Relaxed structures from a DFT study of these cases:
- Hf on Ga's site with added H near the interface of amorphous Al2O3 on amorphous InGa3Zn2O8
- Hf on Ga's site near the interface of amorphous Al2O3 on amorphous InGa3Zn2O8

They can include metastable forms and reference structures, such as a clean host or a free molecule. Learned potentials proposed many of the starting structures, and made any amorphous part.

A periodic cell (Al52Ga29HHfIn10O158Zn20, charge +2), relaxed in r2SCAN:
271
Lattice="11 0 0 0 11 0 0 0 25.3497" pbc="T T T"
Ga 8.354 3.888 0.228
O 7.859 9.372 0.227
O 0.276 9.904 0.287
In 2.51 3.901 0.426
Zn 7.532 0.317 0.699
Zn 3.606 0.675 0.675
O 5.61 7.189 0.743
Ga 9.578 9.086 0.927
Ga 5.537 5.224 0.954
Ga 3.429 7.332 1
O 5.79 3.184 1.208
O 8.937 5.45 1.155
O 3.68 5.463 1.17
In 10.967 6.185 1.235
O 1.508 7.719 1.198
O 8.967 2.808 1.619
O 2.986 2.289 1.668
Zn 10.912 2.878 1.682
O 3.287 10.117 1.742
O 0.368 0.998 1.757
Zn 1.444 9.685 1.892
O 8.969 10.544 2.143
O 6.252 0.332 2.18
O 0.772 4.468 2.324
O 9.853 7.785 2.329
Ga 6.014 2.076 2.612
O 6 5.488 2.799
Zn 8.292 6.394 2.756
O 3.923 7.826 2.778
Ga 10.286 0.38 3.122
O 7.25 7.984 3.128
Zn 8.649 3.667 3.265
Ga 5.611 7.266 3.302
Ga 2.789 1.997 3.439
Ga 3.857 9.874 3.455
In 7.275 10 3.465
O 0.357 9.822 3.584
O 4.618 2.528 3.855
Zn 4.744 4.555 3.874
O 0.943 6.718 3.894
O 7.24 2.43 3.961
Ga 10.694 8.062 3.959
Ga 1.249 4.819 4.072
O 2.86 0.346 4.154
O 9.982 1.825 4.268
O 8.714 5.225 4.302
Zn 2.794 7.134 4.306
O 5.411 9.806 4.434
O 1.727 2.941 4.569
O 3.099 5.2 4.695
O 8.6 10.664 4.972
O 5.146 7.225 5.144
O 2.944 8.902 5.052
Zn 1.574 10.308 5.078
Ga 8.296 1.51 5.212
Ga 5.465 2.437 5.541
O 5.876 4.242 5.623
O 10.079 8.021 5.669
Zn 10.71 2.888 5.788
O 0.516 4.691 5.831
Ga 4.615 8.845 5.965
O 6.645 1.184 6.185
In 7.807 4.963 6.193
Zn 4.799 5.841 6.363
O 8.764 2.854 6.495
In 2.428 3.857 6.51
Zn 10.729 6.308 6.596
O 4.007 2.389 6.725
In 9.103 9.56 6.703
O 0.611 10.321 6.702
O 4.523 10.408 7.052
O 7.075 9.135 7.218
O 0.916 2.398 7.382
Ga 6.315 10.79 7.378
Zn 1.705 0.628 7.548
O 9.168 5.731 7.492
O 1.305 7.045 7.492
O 6.317 5.983 7.611
Ga 0.855 8.761 7.739
O 3.654 5.069 7.75
O 4.241 7.988 7.801
O 8.789 0.232 8.105
Ga 4.444 1.85 8.423
In 7.977 2.196 8.439
O 10.129 8.895 8.495
Zn 2.869 6.714 8.609
O 6.094 1.09 8.745
In 6.232 7.777 8.74
Ga 3.879 9.694 8.721
Ga 5.424 4.772 8.848
O 3.095 0.726 8.896
O 2.057 9.407 8.936
Ga 0.244 2.636 9.11
O 7.086 3.958 9.077
Zn 8.774 5.129 9.259
O 9.572 3.196 9.549
O 4.454 3.24 9.637
O 1.476 3.874 9.702
O 5.476 9.591 9.709
O 0.134 0.875 9.849
Ga 9.514 10.895 9.811
O 7.861 7.259 9.942
Ga 9.594 7.874 9.919
O 4.973 6.181 9.998
O 10.243 6.222 10.29
Zn 1.791 10.952 10.259
Zn 6.264 0.167 10.601
O 8.15 0.96 10.625
Ga 2.926 3.173 10.614
O 2.381 6.865 10.763
O 9.793 9.443 11.025
In 0.811 5.289 11.197
O 2.927 9.822 11.307
O 2.353 1.677 11.513
In 9.067 2.604 11.649
Zn 7.764 6.43 11.717
Hf 4.23 6.202 11.821
O 3.025 4.508 11.932
Ga 2.143 8.354 11.949
O 5.197 1.008 12.016
O 10.99 3.413 12.14
O 8.304 4.638 12.08
Zn 3.54 0.185 12.502
O 5.988 6.95 12.456
Ga 0.887 1.518 12.705
Ga 9.827 9.09 12.882
O 10.096 1.087 12.97
O 8.459 7.854 13.001
O 0.583 8.282 12.994
O 3.435 7.584 13.074
O 5.172 3.702 13.182
Ga 6.013 1.986 13.279
O 0.702 5.612 13.29
O 1.813 0.036 13.492
O 7.728 2.511 13.471
Zn 3.212 3.458 13.562
Ga 6.717 8.306 13.553
O 6.595 10.105 13.725
Al 8.127 4.246 13.764
Al 0.24 4.043 13.91
O 1.466 2.698 14.019
H 5.326 4.263 13.955
Al 0.716 7.032 14.292
O 9.782 9.936 14.525
O 9.63 3.99 14.623
O 7.488 5.592 14.737
Ga 9.617 0.793 14.761
O 4.231 5.734 14.938
Al 3.744 7.561 14.905
O 5.516 1.472 15.039
O 5.814 7.668 15.109
O 3.427 9.381 15.108
Al 2.029 10.496 15.139
Al 6.485 10.935 15.244
O 2.105 6.842 15.305
O 10.356 7.233 15.36
O 3.298 3.436 15.559
Al 5.87 5.864 15.627
O 0.907 4.3 15.763
Al 2.616 5.17 15.84
Al 8.759 6.517 15.76
O 8.084 0.47 15.854
O 10.646 1.91 15.931
Al 1.543 2.516 15.886
Al 10.051 8.933 16.049
O 2.372 0.962 16.053
O 8.325 8.236 16.116
O 0.758 9.656 16.076
Al 4.814 2.723 16.18
Al 9.842 3.556 16.423
O 5.885 4.141 16.359
O 5.812 9.876 16.471
Al 6.661 8.284 16.738
Al 4.148 9.429 16.749
O 9.035 5.175 16.9
O 8.16 2.875 16.971
O 4.1 7.689 16.971
O 6.762 6.392 17.144
Al 7.371 4.431 17.346
Al 8.038 1.218 17.495
O 2.681 5.32 17.592
O 4.422 1.972 17.675
O 3 10.226 17.693
O 1.658 2.607 17.782
Al 1.264 9.646 17.806
Al 2.793 1.046 17.95
Al 2.961 6.997 18.147
O 10.284 9.123 18.086
O 10.419 3.484 18.189
O 1.501 7.971 18.244
O 6.625 0.614 18.334
Al 1.328 4.367 18.389
O 9.469 0.817 18.451
Al 0.023 1.823 18.547
O 6.927 8.557 18.465
O 1.009 0.248 18.579
O 0.222 5.738 18.566
Al 7.344 6.851 18.935
Al 9.56 5.073 18.962
Al 10.859 7.44 18.962
O 7.598 4.801 19.062
O 9.095 6.88 19.052
Al 5.244 1.571 19.236
Al 9.56 10.257 19.342
Al 6.471 10.068 19.432
O 4.804 9.369 19.635
O 3.501 0.968 19.687
O 3.567 6.805 19.768
O 6.075 2.922 20.137
O 1.995 4.267 20.089
O 6.057 6.454 20.087
O 8.075 10.102 20.226
O 0.572 1.927 20.251
Al 1.088 0.177 20.488
Al 6.234 4.712 20.54
O 5.817 0.471 20.631
Al 5.001 7.85 20.633
O 2.194 9.758 20.579
O 9.882 4.719 20.675
O 0.28 7.503 20.679
Al 3.874 10.482 20.684
Al 3.049 5.522 20.845
O 10.548 10.338 20.765
Al 1.405 3.048 21.267
O 4.471 4.613 21.395
Al 6.676 1.822 21.502
Al 1.819 8.17 21.542
Al 0.141 5.839 21.561
O 6.354 8.631 21.563
O 1.899 6.273 21.941
O 3.688 8.216 21.879
Al 7.718 9.596 21.898
O 8.354 2.36 21.972
O 7.28 4.894 22.032
Al 8.963 4.225 22.15
O 1.106 0.425 22.275
O 2.78 2.462 22.265
O 0.504 4.005 22.402
O 4.01 10.94 22.485
Al 10.722 10.194 22.597
Al 4.224 3.406 22.675
O 9.198 9.068 22.721
O 7.204 0.123 22.85
O 9.862 6.039 22.777
O 5.714 2.47 22.85
O 0.913 8.847 23.04
Al 2.579 0.834 23.055
O 5.081 6.401 23.428
Al 8.55 1.39 23.473
Al 6.654 5.772 23.45
Al 4.284 7.918 23.488
Al 5.471 10.81 23.527
Al 9.321 7.482 23.555
O 10.042 0.489 23.879
O 9.324 3.759 23.945
O 7.651 7.121 24.044
Al 0.088 3.978 24.08
O 5.465 9.145 24.136
O 4.108 3.499 24.435
O 2.958 8.024 24.644
O 2.16 0.553 24.705
Al 5.763 2.604 24.772
O 6.689 4.581 24.828
Al 1.129 8.396 24.785
O 5.184 0.868 24.907
O 7.588 1.927 24.874
O 0.971 5.181 24.999
O 10.339 7.71 24.994
O 0.567 2.607 25.087
Al 6.646 8.197 25.074
Al 0.453 0.76 25.235

A periodic cell (Al52Ga29HHfIn10O158Zn20, charge +2), relaxed in HSE06:
271
Lattice="11 0 0 0 11 0 0 0 25.3497" pbc="T T T"
Ga 8.364 3.893 0.219
O 7.835 9.361 0.244
O 0.288 9.9 0.285
In 2.532 3.88 0.406
Zn 7.301 0.262 0.559
Zn 3.618 0.66 0.658
O 5.599 7.182 0.722
Ga 9.575 9.09 0.926
Ga 5.54 5.224 0.952
Ga 3.443 7.317 0.996
O 3.684 5.447 1.139
O 8.941 5.456 1.141
O 5.808 3.171 1.205
In 10.968 6.174 1.209
O 1.515 7.698 1.183
O 8.983 2.833 1.618
O 0.379 1.004 1.735
O 3.003 2.283 1.667
Zn 10.924 2.887 1.652
O 3.303 10.103 1.742
Zn 1.462 9.648 1.882
O 6.258 0.335 2.192
O 9.009 10.481 2.188
O 0.75 4.484 2.341
O 9.872 7.766 2.315
Ga 6.033 2.078 2.622
O 5.973 5.482 2.798
Zn 8.313 6.395 2.754
O 3.932 7.8 2.791
Ga 10.332 0.357 3.092
O 7.245 7.964 3.123
Zn 8.621 3.657 3.262
Ga 5.615 7.251 3.336
Ga 2.812 1.991 3.441
In 7.309 9.98 3.414
Ga 3.871 9.871 3.451
O 0.396 9.802 3.591
O 4.638 2.525 3.868
Zn 4.734 4.557 3.896
O 0.951 6.727 3.929
Ga 10.695 8.06 3.948
O 7.248 2.403 3.985
O 2.876 0.336 4.146
Ga 1.259 4.824 4.078
O 9.988 1.716 4.309
O 8.678 5.205 4.304
Zn 2.788 7.144 4.334
O 5.445 9.777 4.388
O 1.756 2.949 4.56
O 3.102 5.211 4.727
O 3.009 8.904 5.075
Zn 1.612 10.293 5.106
O 8.454 10.615 5.06
Ga 8.294 1.474 5.233
O 5.204 7.198 5.203
Ga 5.455 2.453 5.569
O 5.869 4.256 5.634
O 9.976 7.963 5.613
Zn 10.717 2.855 5.768
O 0.498 4.663 5.815
Ga 4.713 8.846 5.919
In 7.789 4.919 6.183
O 6.647 1.248 6.275
Zn 4.761 5.826 6.441
O 8.77 2.832 6.501
In 2.407 3.838 6.531
Zn 10.674 6.273 6.565
In 9.02 9.448 6.697
O 0.558 10.239 6.672
O 4.022 2.411 6.757
O 4.615 10.343 7.043
O 7.006 9.071 7.329
O 0.896 2.407 7.379
O 1.256 7.031 7.428
Ga 6.397 10.796 7.397
O 9.098 5.716 7.495
Zn 1.418 0.566 7.725
O 6.24 5.903 7.733
O 3.581 5.063 7.801
Ga 0.791 8.716 7.751
O 4.212 7.953 7.952
O 8.656 0.167 8.105
Ga 4.385 1.787 8.438
In 7.945 2.164 8.428
O 10.062 8.855 8.471
Ga 3.759 9.701 8.591
Zn 2.722 6.662 8.703
O 3.066 0.606 8.826
O 6.036 1.009 8.81
In 6.151 7.68 8.81
Ga 5.353 4.696 8.962
O 1.971 9.389 8.955
Ga 0.215 2.651 9.105
O 7.036 3.871 9.112
Zn 8.741 5.033 9.247
O 0.159 0.795 9.62
O 9.534 3.14 9.553
O 4.35 3.161 9.657
O 1.401 3.888 9.713
Ga 9.504 10.881 9.784
Ga 9.533 7.898 9.935
O 5.209 9.625 9.952
O 7.75 7.509 10.051
O 4.984 5.972 10.261
Zn 1.838 10.896 10.333
O 10.014 6.193 10.364
O 8.18 0.96 10.633
O 1.983 6.89 10.576
Zn 6.276 0.358 10.714
Ga 2.833 3.208 10.671
H 4.614 9.418 10.709
O 9.872 9.469 11.012
In 0.716 5.316 11.211
O 2.243 1.617 11.427
O 2.996 9.711 11.396
In 9.037 2.614 11.696
Zn 7.96 6.481 11.752
Ga 2.225 8.146 11.901
O 2.864 4.531 11.959
O 5.13 1.073 12.086
O 10.966 3.405 12.148
O 8.302 4.638 12.104
Hf 4.626 5.819 12.191
O 6.182 6.968 12.545
Zn 3.508 0.171 12.565
Ga 0.881 1.574 12.737
Ga 9.953 9.134 12.885
O 10.093 1.112 12.989
O 3.509 7.338 13.005
O 8.591 7.909 13.032
O 0.678 8.3 13.031
O 5.168 3.952 13.066
Ga 5.886 2.252 13.244
O 0.541 5.642 13.302
O 7.66 2.544 13.436
O 1.788 0.083 13.507
Zn 3.281 3.602 13.634
Ga 6.856 8.337 13.62
O 6.617 10.122 13.695
Al 8.105 4.253 13.789
Al 0.215 4.051 13.921
O 1.496 2.756 14.02
Al 0.673 7.039 14.314
O 9.832 9.969 14.54
O 9.61 3.921 14.634
Ga 9.63 0.814 14.778
O 7.536 5.611 14.773
Al 3.729 7.534 14.864
O 5.489 1.568 14.989
O 4.229 5.756 14.982
O 3.406 9.36 15.032
O 5.838 7.675 15.11
Al 2.014 10.501 15.134
Al 6.471 0.019 15.17
O 2.09 6.832 15.277
O 10.351 7.25 15.429
O 3.289 3.473 15.604
Al 5.894 5.845 15.6
O 8.068 0.525 15.821
O 0.886 4.308 15.788
Al 8.738 6.551 15.842
Al 1.558 2.531 15.886
Al 2.601 5.194 15.872
O 2.385 0.971 16.038
O 10.673 1.905 15.957
O 8.322 8.297 16.103
Al 10.063 8.954 16.059
O 0.776 9.657 16.088
Al 4.824 2.774 16.185
Al 9.874 3.563 16.434
O 5.903 4.168 16.402
O 5.801 9.93 16.399
Al 6.648 8.329 16.705
Al 4.148 9.443 16.668
O 9.067 5.176 16.928
O 8.189 2.889 17
O 4.094 7.717 16.954
O 6.827 6.418 17.117
Al 7.397 4.441 17.353
Al 8.048 1.226 17.482
O 2.666 5.351 17.612
O 4.445 1.984 17.665
O 3.023 10.233 17.652
O 1.68 2.609 17.781
Al 1.29 9.654 17.804
Al 2.821 1.055 17.929
O 10.297 9.133 18.085
O 10.457 3.497 18.2
Al 2.978 7.026 18.15
O 6.641 0.623 18.329
O 1.514 7.988 18.264
O 9.484 0.817 18.433
Al 1.315 4.374 18.389
O 6.899 8.581 18.435
Al 0.048 1.823 18.524
O 1.031 0.248 18.577
O 0.226 5.757 18.589
Al 7.345 6.88 18.908
Al 9.563 5.099 18.953
O 9.096 6.907 19.032
Al 10.866 7.46 18.962
O 7.603 4.826 19.065
Al 5.265 1.581 19.224
Al 9.572 10.266 19.331
Al 6.477 10.088 19.42
O 3.532 0.967 19.666
O 4.82 9.386 19.657
O 3.591 6.817 19.767
O 6.083 2.946 20.127
O 2.003 4.274 20.084
O 6.079 6.482 20.086
O 0.587 1.928 20.237
O 8.084 10.081 20.206
Al 1.087 0.182 20.48
Al 6.254 4.737 20.528
O 5.856 0.497 20.629
Al 5.015 7.867 20.642
O 2.197 9.768 20.577
O 9.879 4.743 20.669
O 0.275 7.523 20.682
Al 3.869 10.489 20.671
Al 3.058 5.53 20.83
O 10.546 10.352 20.761
Al 1.409 3.056 21.25
O 4.478 4.623 21.394
Al 6.693 1.859 21.481
Al 0.142 5.853 21.539
Al 1.821 8.175 21.535
O 6.353 8.651 21.589
O 1.899 6.279 21.916
O 3.686 8.223 21.879
Al 7.732 9.6 21.883
O 8.366 2.372 21.968
O 7.288 4.898 22.032
Al 8.98 4.245 22.149
O 1.109 0.427 22.266
O 2.782 2.47 22.252
O 0.5 4.003 22.385
O 4.016 10.958 22.467
Al 10.729 10.195 22.589
Al 4.234 3.4 22.656
O 9.207 9.067 22.712
O 5.72 2.461 22.84
O 9.875 6.041 22.773
O 7.231 0.114 22.855
Al 2.581 0.842 23.035
O 0.919 8.85 23.037
Al 6.659 5.774 23.445
O 5.096 6.419 23.423
Al 8.564 1.396 23.462
Al 9.33 7.485 23.544
Al 4.285 7.926 23.484
Al 5.489 10.806 23.474
O 10.054 0.489 23.867
O 9.336 3.766 23.942
O 7.662 7.118 24.036
Al 0.1 3.969 24.064
O 5.462 9.155 24.131
O 4.119 3.467 24.419
O 2.964 8.023 24.646
O 2.18 0.558 24.688
Al 5.785 2.611 24.756
O 6.688 4.582 24.826
Al 1.134 8.397 24.779
O 5.254 0.834 24.908
O 7.599 1.943 24.854
O 0.983 5.15 25.004
O 10.341 7.719 24.986
O 0.583 2.598 25.068
Al 6.637 8.181 25.051
Al 0.466 0.753 25.218
